Relaxed surfaces of OSrLi (P4/nmm)

Miller indices refer to the conventional cell with roughly a = 3.6 Å, c = 16.6 Å. A slab's termination, or an adsorbate's site, needn't be the most stable one. Unless it was free, the lattice is the bulk crystal's, which may come from another functional.

A (110) slab (16 Li, 16 O and 16 Sr atoms), relaxed in r2SCAN:
48
Lattice="5.1757 0 0 0 16.2915 0 0 0 23.1635" pbc="T T F"
Li 2.588 5.54 7.522
Li 0 10.751 7.522
Sr 2.588 1.251 7.729
Sr 0 3.708 7.711
Sr 2.588 12.584 7.711
Sr 0 15.04 7.729
O 0 1.274 7.821
O 2.588 3.723 7.818
Li 0 7.547 7.765
Li 2.588 8.745 7.765
O 0 12.569 7.818
O 2.588 15.018 7.821
O 0 3.815 10.229
Li 0 5.726 10.213
Li 2.588 10.565 10.213
O 2.588 12.476 10.229
Sr 0 1.28 10.308
O 2.588 1.3 10.267
Sr 2.588 3.849 10.286
Li 2.588 7.484 10.312
Li 0 8.808 10.312
Sr 0 12.443 10.286
O 0 14.991 10.267
Sr 2.588 15.012 10.308
O 0 1.3 12.897
Sr 2.588 1.28 12.856
Sr 0 3.849 12.877
O 2.588 3.815 12.934
Li 0 7.484 12.852
Li 2.588 8.808 12.852
Sr 2.588 12.443 12.877
O 0 12.476 12.934
Sr 0 15.012 12.856
O 2.588 14.991 12.897
Li 2.588 5.726 12.95
Li 0 10.565 12.95
O 2.588 1.274 15.342
O 0 3.723 15.345
O 2.588 12.569 15.345
O 0 15.018 15.342
Sr 0 1.251 15.435
Li 2.588 7.547 15.399
Li 0 8.745 15.399
Sr 2.588 15.04 15.435
Sr 2.588 3.708 15.453
Sr 0 12.584 15.453
Li 0 5.54 15.641
Li 2.588 10.751 15.641

A (001) slab (4 Li, 4 O and 4 Sr atoms), relaxed in r2SCAN:
12
Lattice="3.6598 0 0 0 3.6598 0 0 0 29.1164" pbc="T T F"
Sr 2.745 2.745 7.661
O 0.915 0.915 7.794
Sr 0.915 0.915 10.209
O 2.745 2.745 10.193
Li 2.745 2.745 12.102
Li 0.915 0.915 13.939
Li 2.745 2.745 15.177
Li 0.915 0.915 17.014
O 0.915 0.915 18.923
Sr 2.745 2.745 18.907
O 2.745 2.745 21.323
Sr 0.915 0.915 21.456

A (111) slab (20 Li, 20 O and 20 Sr atoms), relaxed in r2SCAN:
60
Lattice="5.1757 0 0 2.5878 16.4958 0 0 0 27.9899" pbc="T T F"
Li 5.176 8.092 7.865
Li 2.588 10.393 7.859
Sr 5.176 12.184 8.343
O 2.588 12.146 8.423
Sr 2.588 14.617 8.721
O 5.176 14.574 8.817
Sr 2.588 0.598 9.098
O 5.176 0.606 9.194
Sr 5.176 3.041 9.439
Li 2.588 4.887 9.405
O 2.588 3.035 9.535
Li 2.588 7.985 9.911
Li 5.176 6.748 10.403
Li 5.176 9.782 10.505
O 5.176 11.683 10.825
Sr 2.588 11.661 10.853
O 2.588 14.18 11.24
Sr 5.176 14.202 11.273
O 2.588 0.259 11.631
Sr 5.176 0.235 11.654
Sr 2.588 2.794 11.998
O 5.176 2.751 11.973
Li 5.176 4.611 12.286
Li 2.588 6.475 12.491
Li 5.176 7.689 12.982
Li 2.588 9.377 13.109
O 2.588 11.287 13.413
Sr 5.176 11.267 13.409
Sr 2.588 13.79 13.803
O 5.176 13.781 13.797
O 2.588 16.369 14.193
Sr 5.176 16.36 14.186
O 2.588 2.367 14.577
Sr 5.176 2.387 14.581
Li 2.588 4.277 14.881
Li 5.176 5.965 15.008
Li 2.588 7.179 15.499
Li 5.176 9.043 15.704
Sr 2.588 10.86 15.991
O 5.176 10.903 16.017
Sr 5.176 13.419 16.336
O 2.588 13.394 16.359
Sr 2.588 15.948 16.717
O 5.176 15.97 16.75
Sr 2.588 1.993 17.137
O 5.176 1.971 17.165
Li 5.176 3.872 17.485
Li 5.176 6.906 17.587
Li 2.588 5.669 18.079
O 2.588 10.619 18.455
Li 2.588 8.767 18.585
Sr 5.176 10.613 18.551
O 5.176 13.048 18.796
Sr 2.588 13.056 18.891
O 2.588 15.575 19.172
Sr 5.176 15.532 19.269
O 2.588 1.508 19.567
Sr 5.176 1.47 19.646
Li 2.588 3.26 20.131
Li 5.176 5.562 20.125

A (112) slab (20 Li, 20 O and 20 Sr atoms), relaxed in r2SCAN:
60
Lattice="5.1757 0 0 0 17.0939 0 0 0 28.7472" pbc="T T F"
Li 2.588 6.842 7.655
Li 0 9.061 7.67
Sr 2.588 10.825 8.331
O 0 10.758 8.423
Sr 0 13.158 9.113
O 2.588 13.111 9.177
Li 0 6.252 9.551
Sr 2.588 15.555 9.848
O 0 15.549 9.957
Li 2.588 8.19 10.1
Sr 0 0.831 10.582
O 2.588 0.789 10.646
Li 2.588 2.637 10.748
O 2.588 9.971 10.721
Sr 0 9.908 10.752
Li 2.588 5.652 11.394
O 0 12.344 11.521
Sr 2.588 12.361 11.555
Li 0 4.435 11.991
Sr 0 14.802 12.327
O 2.588 14.831 12.302
Li 0 7.267 12.631
Sr 2.588 0.188 13.047
O 0 0.16 13.055
O 0 9.113 13.226
Sr 2.588 9.096 13.197
Li 0 1.962 13.666
Li 2.588 3.885 13.732
Sr 0 11.539 13.987
O 2.588 11.535 13.976
O 0 14.034 14.771
Sr 2.588 14.03 14.76
Li 0 4.59 15.015
Li 2.588 6.513 15.082
Sr 0 16.473 15.55
O 2.588 16.456 15.522
Sr 0 8.287 15.7
O 2.588 8.315 15.692
Li 2.588 1.208 16.116
O 0 10.737 16.446
Sr 2.588 10.766 16.42
Li 2.588 4.04 16.756
Sr 0 13.208 17.192
O 2.588 13.225 17.226
Li 0 2.823 17.353
Li 0 5.838 17.999
O 0 15.598 18.027
Sr 2.588 15.66 17.995
O 0 7.686 18.101
Sr 2.588 7.644 18.165
Li 0 0.285 18.648
O 2.588 10.02 18.79
Sr 0 10.014 18.899
Li 2.588 2.223 19.196
Sr 2.588 12.411 19.634
O 0 12.458 19.57
O 2.588 14.811 20.324
Sr 0 14.744 20.416
Li 0 1.633 21.092
Li 2.588 16.508 21.078
